Relaxed surfaces of TiSi2 (P6222)

Miller indices refer to the conventional cell with roughly a = 4.7 Å, c = 6.5 Å. A slab's termination, or an adsorbate's site, needn't be the most stable one. Unless it was free, the lattice is the bulk crystal's, which may come from another functional.

A (10-13) slab (36 Si and 18 Ti atoms), relaxed in r2SCAN:
54
Lattice="4.7079 0 0 2.354 13.8773 0 0 0 27.5592" pbc="T T F"
Si 3.691 1.95 7.507
Ti 1.216 0.789 8.031
Si 4.748 4.371 8.127
Si 3.464 6.288 8.75
Si 5.933 13.495 8.716
Ti 2.37 3.63 8.977
Si 3.493 12.337 9.307
Si 4.769 2.416 9.636
Ti 1.16 6.366 9.904
Ti 5.834 11.099 9.92
Si 2.355 1.178 10.289
Si 3.398 10.073 10.587
Si 3.584 5.13 10.758
Ti 4.698 0.028 10.961
Si 1.143 4.062 11.216
Si 5.934 8.631 11.188
Si 4.697 12.736 11.527
Ti 3.555 7.492 11.778
Ti 3.537 2.837 11.852
Si 2.3 11.482 12.21
Si 1.222 1.629 12.531
Si 1.146 6.243 12.504
Ti 4.688 10.292 12.787
Si 3.466 0.47 13.149
Si 3.541 5.105 13.179
Si 2.339 9.133 13.433
Ti 1.148 3.881 13.795
Ti 3.502 13.131 13.764
Si 4.693 7.879 14.127
Si 3.466 2.664 14.41
Si 5.895 11.906 14.381
Ti 2.334 6.72 14.773
Si 1.222 1.505 15.028
Si 3.5 10.769 15.055
Si 4.654 5.529 15.349
Ti 3.537 0.298 15.708
Ti 5.909 9.52 15.781
Si 2.343 4.275 16.032
Si 3.497 12.95 16.343
Si 3.58 8.381 16.371
Ti 4.698 3.106 16.598
Si 5.938 11.881 16.801
Si 5.752 6.939 16.973
Si 2.355 1.957 17.27
Ti 3.48 5.912 17.639
Ti 3.514 10.645 17.655
Si 4.769 0.718 17.923
Si 1.139 4.675 18.252
Ti 4.724 13.381 18.582
Si 3.579 3.517 18.843
Si 5.818 10.724 18.809
Si 2.394 12.641 19.432
Ti 1.216 2.345 19.528
Si 3.691 1.184 20.053

A (11-20) slab (30 Si and 15 Ti atoms), relaxed in r2SCAN with the first 18 atoms held:
45
Lattice="6.5551 0 0 0 8.1543 0 0 0 25.3291" pbc="T T F"
Si 5.463 0.659 10.845
Si 1.093 7.496 10.845
Ti 1.093 2.039 10.881
Si 5.463 3.419 10.917
Si 1.093 4.736 10.917
Ti 5.463 6.116 10.881
Ti 3.278 0 12.058
Si 3.278 2.76 12.058
Si 3.278 5.394 12.058
Ti 5.463 2.039 13.235
Si 1.093 3.419 13.199
Si 5.463 4.736 13.199
Ti 1.093 6.116 13.235
Si 1.093 0.659 13.271
Si 5.463 7.496 13.271
Si 3.278 1.317 14.412
Ti 3.278 4.077 14.412
Si 3.278 6.837 14.412
Ti 3.278 0 7.389
Si 3.039 2.445 7.559
Si 3.516 5.71 7.559
Si 1.121 0.638 8.576
Ti 5.412 2.028 8.56
Si 1.024 3.367 8.571
Si 5.531 4.788 8.571
Ti 1.143 6.127 8.56
Si 5.434 7.516 8.576
Ti 3.278 4.077 9.585
Si 3.297 1.281 9.73
Si 3.258 6.873 9.73
Si 5.455 0.654 15.544
Si 1.1 7.5 15.544
Ti 1.092 2.046 15.555
Si 5.474 3.421 15.595
Si 1.081 4.734 15.595
Ti 5.463 6.108 15.555
Ti 3.278 0 16.807
Si 3.301 2.676 16.753
Si 3.254 5.478 16.753
Si 1.159 3.469 17.735
Si 5.396 4.686 17.735
Si 1.06 0.653 17.859
Ti 5.509 2.039 17.897
Ti 1.046 6.115 17.897
Si 5.495 7.501 17.859

A (31-40) slab (60 Si and 30 Ti atoms), relaxed in r2SCAN with the first 36 atoms held:
90
Lattice="6.5551 0 0 0 16.9746 0 0 0 26.9911" pbc="T T F"
Si 5.463 14.659 11.29
Si 1.093 6.192 11.36
Ti 3.278 9.793 11.508
Si 5.463 4.927 11.725
Si 1.093 13.394 11.656
Si 3.278 0.04 11.873
Ti 1.093 3.591 12.073
Ti 5.463 12.078 12.073
Si 3.278 7.141 12.273
Si 5.463 2.255 12.421
Si 1.093 10.762 12.491
Ti 3.278 14.363 12.639
Si 1.093 0.989 12.786
Si 5.463 9.497 12.856
Si 3.278 4.61 13.004
Ti 1.093 8.161 13.204
Ti 5.463 16.648 13.204
Si 3.278 11.711 13.404
Si 5.463 6.825 13.552
Si 1.093 15.332 13.622
Ti 3.278 1.959 13.77
Si 1.093 5.559 13.917
Si 5.463 14.067 13.987
Si 3.278 9.18 14.135
Ti 5.463 4.244 14.335
Ti 1.093 12.731 14.335
Si 3.278 16.281 14.535
Si 5.463 11.395 14.683
Si 1.093 2.928 14.753
Ti 3.278 6.529 14.9
Si 1.093 10.13 15.048
Si 5.463 1.662 15.118
Si 3.278 13.751 15.266
Ti 1.093 0.326 15.466
Ti 5.463 8.814 15.466
Si 3.278 3.877 15.666
Si 3.201 15.35 7.581
Ti 3.294 12.91 8.198
Si 5.787 0.953 8.367
Si 1.162 16.42 8.359
Ti 5.456 15.367 8.743
Ti 1.011 6.865 8.82
Si 3.423 10.313 8.917
Si 2.828 2.997 8.971
Si 5.418 5.65 8.988
Si 1.131 13.952 9.103
Ti 3.345 0.518 9.198
Si 0.946 4.399 9.504
Si 5.455 12.821 9.496
Si 3.136 7.913 9.567
Ti 5.353 2.998 9.769
Ti 1.157 11.422 9.851
Si 3.296 14.889 10.022
Si 1.053 1.573 10.195
Si 5.486 10.225 10.242
Ti 3.259 5.247 10.304
Si 1.04 8.797 10.554
Si 5.416 0.305 10.685
Si 3.281 12.416 10.762
Ti 5.44 7.481 10.91
Ti 1.112 15.981 10.957
Si 3.34 2.552 11.27
Si 1.086 7.493 15.838
Si 5.443 15.957 15.832
Ti 3.273 11.127 16.114
Si 1.069 14.687 16.118
Si 5.498 6.251 16.212
Si 3.329 1.39 16.282
Ti 1.111 4.888 16.561
Ti 5.442 13.371 16.637
Si 5.415 3.625 16.832
Si 3.262 8.533 16.783
Si 1.029 12.037 16.985
Ti 3.227 15.721 17.184
Si 5.478 10.669 17.318
Si 1.061 2.343 17.367
Si 3.32 5.889 17.55
Ti 1.04 9.43 17.683
Ti 5.349 0.934 17.778
Si 3.139 13.203 17.787
Si 5.407 8.047 17.97
Si 0.933 16.508 18.02
Ti 3.358 3.36 18.316
Si 1.164 6.873 18.262
Si 5.387 15.251 18.489
Si 2.828 0.922 18.588
Ti 0.988 14.039 18.682
Ti 5.541 5.556 18.796
Si 5.81 3.052 19.138
Si 1.292 4.519 19.243

A (10-12) slab (30 Si and 15 Ti atoms), relaxed in r2SCAN:
45
Lattice="4.7079 0 0 0 10.4625 0 0 0 27.4988" pbc="T T F"
Si 3.684 2.999 7.468
Si 0.013 5.45 7.704
Si 3.448 7.464 7.982
Ti 1.217 1.983 8.202
Ti 2.337 4.86 8.668
Si 3.455 0.997 9.093
Ti 1.146 7.685 9.061
Si 0.026 3.782 9.534
Si 1.211 10.194 9.809
Si 3.565 6.613 10.144
Si 2.331 2.695 10.408
Ti 3.545 9.114 10.643
Si 1.136 5.658 10.803
Ti 0.005 1.607 11.196
Ti 3.527 4.58 11.644
Si 1.153 8.03 11.62
Si 2.35 0.539 11.975
Si 1.205 3.497 12.516
Si 3.565 7.041 12.545
Si 4.686 9.893 12.859
Si 3.471 2.458 13.293
Ti 1.159 5.963 13.368
Ti 2.322 8.899 13.749
Ti 1.159 1.372 14.131
Si 3.471 4.877 14.206
Si 4.686 7.905 14.64
Si 3.565 0.294 14.954
Si 1.205 3.838 14.983
Si 2.35 6.796 15.524
Ti 3.527 2.754 15.855
Si 1.153 9.768 15.879
Ti 0.005 5.728 16.303
Si 1.136 1.677 16.695
Ti 3.545 8.683 16.856
Si 2.331 4.64 17.09
Si 3.565 0.721 17.355
Si 1.211 7.603 17.69
Si 0.026 3.553 17.965
Si 3.455 6.338 18.405
Ti 1.146 10.112 18.438
Ti 2.337 2.475 18.831
Ti 1.217 5.352 19.297
Si 3.448 10.333 19.517
Si 0.013 1.885 19.795
Si 3.684 4.336 20.03

A (10-10) slab (18 Si and 9 Ti atoms), relaxed in r2SCAN with the first 9 atoms held:
27
Lattice="4.7079 0 0 0 6.5551 0 0 0 26.273" pbc="T T F"
Ti 0 1.093 11.427
Si 3.495 3.278 12.086
Si 1.213 5.463 12.086
Si 2.354 1.093 12.744
Ti 1.177 3.278 13.466
Ti 3.531 5.463 13.466
Si 0 1.093 14.187
Si 3.567 3.278 14.846
Si 1.141 5.463 14.846
Ti 2.354 1.093 7.528
Si 1.29 3.21 8.14
Si 3.418 5.53 8.14
Si 0 1.093 8.653
Ti 3.583 3.278 9.354
Ti 1.125 5.462 9.354
Si 2.354 1.093 10.154
Si 1.226 3.277 10.775
Si 3.482 5.464 10.775
Ti 2.354 1.093 15.499
Si 1.118 3.306 16.092
Si 3.59 5.434 16.092
Si 0 1.093 16.866
Ti 3.462 3.329 17.552
Ti 1.246 5.411 17.552
Si 2.354 1.093 18.161
Si 1.036 3.018 18.556
Si 3.672 5.722 18.556
